Relaxed surfaces of HfNb2C2 (Immm)

Miller indices refer to the conventional cell with roughly a = 3.2 Å, b = 4.4 Å, c = 9.9 Å. A slab's termination, or an adsorbate's site, needn't be the most stable one. Unless it was free, the lattice is the bulk crystal's, which may come from another functional.

A (103) slab (8 C, 4 Hf and 8 Nb atoms), relaxed in RPBE:
20
Lattice="4.3952 0 0 -2.1976 6.9586 0 0 0 22.2247" pbc="T T F"
C 0 0.014 7.538
C 2.198 2.348 7.537
Nb 0 2.169 7.701
Hf 2.198 4.647 7.746
Nb 2.198 0.2 7.793
Nb 2.198 6.949 9.823
C 2.198 4.719 9.944
C 2.198 0.087 9.966
Hf 2.198 2.397 9.99
Nb 0 4.841 10.07
Hf 2.198 0.158 12.235
Nb 2.198 4.672 12.154
C 2.198 2.468 12.259
C 0 4.794 12.28
Nb 0 2.564 12.402
Nb 2.198 2.355 14.432
Nb 0 0.386 14.523
Hf 0 4.866 14.478
C 2.198 0.207 14.688
C 0 2.541 14.687

A (103) slab with H added as an adsorbate (16 C, 1 H, 8 Hf and 16 Nb atoms), relaxed in RPBE with the first 20 atoms held:
41
Lattice="2.1976 6.9586 0 -8.7905 0 0 0 0 22.2247" pbc="T T F"
C -4.395 0.014 6.288
C 0 0.014 6.288
C -6.593 2.348 6.287
C -2.198 2.348 6.287
Nb -6.593 0.2 6.543
Nb -2.198 0.2 6.543
Nb -4.395 2.169 6.451
Nb 0 2.169 6.451
Hf -6.593 4.647 6.496
Hf -2.198 4.647 6.496
Nb -6.593 6.949 8.573
Nb -2.198 6.949 8.573
C -6.593 0.087 8.716
C -2.198 0.087 8.716
Hf -6.593 2.397 8.74
Hf -2.198 2.397 8.74
C -6.593 4.719 8.694
C -2.198 4.719 8.694
Nb -4.395 4.841 8.82
Nb 0 4.841 8.82
Nb -6.59 4.658 10.878
Nb -2.198 4.685 10.913
Hf -6.673 0.143 10.982
Hf -2.115 0.156 10.987
C -6.596 2.448 11.002
C -2.193 2.473 11.025
C -4.4 4.78 11.037
C 0.008 4.8 11.044
Nb -4.388 2.553 11.149
Nb -0.006 2.588 11.17
Nb -4.387 0.338 13.218
Nb -6.59 2.302 13.167
Nb -2.195 2.353 13.197
Hf -4.553 4.86 13.239
Hf 0.169 4.891 13.253
C -6.583 0.183 13.425
C -2.204 0.227 13.438
Nb -0.002 0.383 13.352
C -4.405 2.51 13.418
C 0.013 2.569 13.441
H -6.602 5.439 14.079

A (103) slab with H added as an adsorbate (16 C, 1 H, 8 Hf and 16 Nb atoms), relaxed in RPBE with the first 20 atoms held:
41
Lattice="2.1976 6.9586 0 -8.7905 0 0 0 0 22.2247" pbc="T T F"
C -4.395 0.014 6.288
C 0 0.014 6.288
C -6.593 2.348 6.287
C -2.198 2.348 6.287
Nb -6.593 0.2 6.543
Nb -2.198 0.2 6.543
Nb -4.395 2.169 6.451
Nb 0 2.169 6.451
Hf -6.593 4.647 6.496
Hf -2.198 4.647 6.496
Nb -6.593 6.949 8.573
Nb -2.198 6.949 8.573
C -6.593 0.087 8.716
C -2.198 0.087 8.716
Hf -6.593 2.397 8.74
Hf -2.198 2.397 8.74
C -6.593 4.719 8.694
C -2.198 4.719 8.694
Nb -4.395 4.841 8.82
Nb 0 4.841 8.82
Nb -6.592 4.669 10.899
Nb -2.197 4.672 10.888
Hf -6.589 0.152 10.986
Hf -2.198 0.155 10.986
C -6.592 2.461 11.011
C -2.197 2.464 11.014
C -4.394 4.788 11.031
C 0.001 4.79 11.03
Nb -4.397 2.562 11.149
Nb 0.004 2.563 11.147
Nb -6.596 2.347 13.185
Nb -2.191 2.347 13.186
Hf -4.457 4.852 13.226
Hf 0.066 4.858 13.224
Nb -4.392 0.39 13.281
Nb 0.002 0.377 13.28
H -2.196 4.667 13.278
C -6.589 0.194 13.449
C -2.198 0.195 13.447
C -4.394 2.531 13.434
C 0.002 2.536 13.436

A (103) slab with N added as an adsorbate (16 C, 8 Hf, 1 N and 16 Nb atoms), relaxed in RPBE with the first 20 atoms held:
41
Lattice="2.1976 6.9586 0 -8.7905 0 0 0 0 22.2247" pbc="T T F"
C -4.395 0.014 6.288
C 0 0.014 6.288
C -6.593 2.348 6.287
C -2.198 2.348 6.287
Nb -6.593 0.2 6.543
Nb -2.198 0.2 6.543
Nb -4.395 2.169 6.451
Nb 0 2.169 6.451
Hf -6.593 4.647 6.496
Hf -2.198 4.647 6.496
Nb -6.593 6.949 8.573
Nb -2.198 6.949 8.573
C -6.593 0.087 8.716
C -2.198 0.087 8.716
Hf -6.593 2.397 8.74
Hf -2.198 2.397 8.74
C -6.593 4.719 8.694
C -2.198 4.719 8.694
Nb -4.395 4.841 8.82
Nb 0 4.841 8.82
Nb -6.591 4.66 10.903
Nb -2.199 4.682 10.931
Hf -6.646 0.148 10.974
Hf -2.145 0.153 10.982
C -6.595 2.454 11.017
C -2.193 2.464 11.023
C -4.398 4.768 11.036
C 0.005 4.788 11.04
Nb -4.404 2.533 11.123
Nb 0.012 2.567 11.151
Nb -4.38 0.248 13.179
Nb -6.559 2.301 13.179
Nb -2.219 2.405 13.176
Hf -4.305 4.842 13.235
Hf -0.09 4.848 13.244
Nb -0.023 0.376 13.28
N -2.199 4.833 13.319
C -6.621 0.173 13.41
C -2.177 0.198 13.432
C -4.412 2.494 13.404
C 0.021 2.517 13.412

A (011) slab (4 C, 2 Hf and 4 Nb atoms), relaxed in RPBE:
10
Lattice="3.2469 0 0 1.6234 5.4343 0 0 0 21.5451" pbc="T T F"
Nb 3.246 4.655 7.638
C 1.623 3.307 7.97
Hf 3.247 1.877 8.823
C 1.623 0.272 9.412
Nb 1.623 4.332 10.086
Nb 1.624 1 11.46
C 1.624 5.06 12.133
Hf 3.247 3.456 12.722
C 1.624 2.025 13.575
Nb 3.247 0.677 13.907

A (011) slab with CO added as an adsorbate (9 C, 4 Hf, 8 Nb and 1 O atoms), relaxed in RPBE with the first 10 atoms held:
22
Lattice="1.6234 5.4343 0 -6.4938 0 0 0 0 21.5451" pbc="T T F"
Nb -3.247 4.655 6.388
Nb -0.001 4.655 6.388
C -4.871 3.307 6.72
C -1.624 3.307 6.72
Hf -3.247 1.877 7.573
Hf 0 1.877 7.573
C -4.871 0.272 8.162
C -1.624 0.272 8.162
Nb -4.871 4.332 8.836
Nb -1.624 4.332 8.836
Nb -4.868 0.985 10.187
Nb -1.615 0.974 10.252
C -4.855 5.059 10.922
C -1.627 5.052 10.884
Hf 0.002 3.429 11.426
Hf -3.206 3.501 11.584
C -4.876 2.038 12.215
C -1.585 1.992 12.322
Nb -3.357 0.648 12.735
Nb 0.081 0.678 12.734
C -3.108 4.989 13.822
O -4.156 4.633 14.425
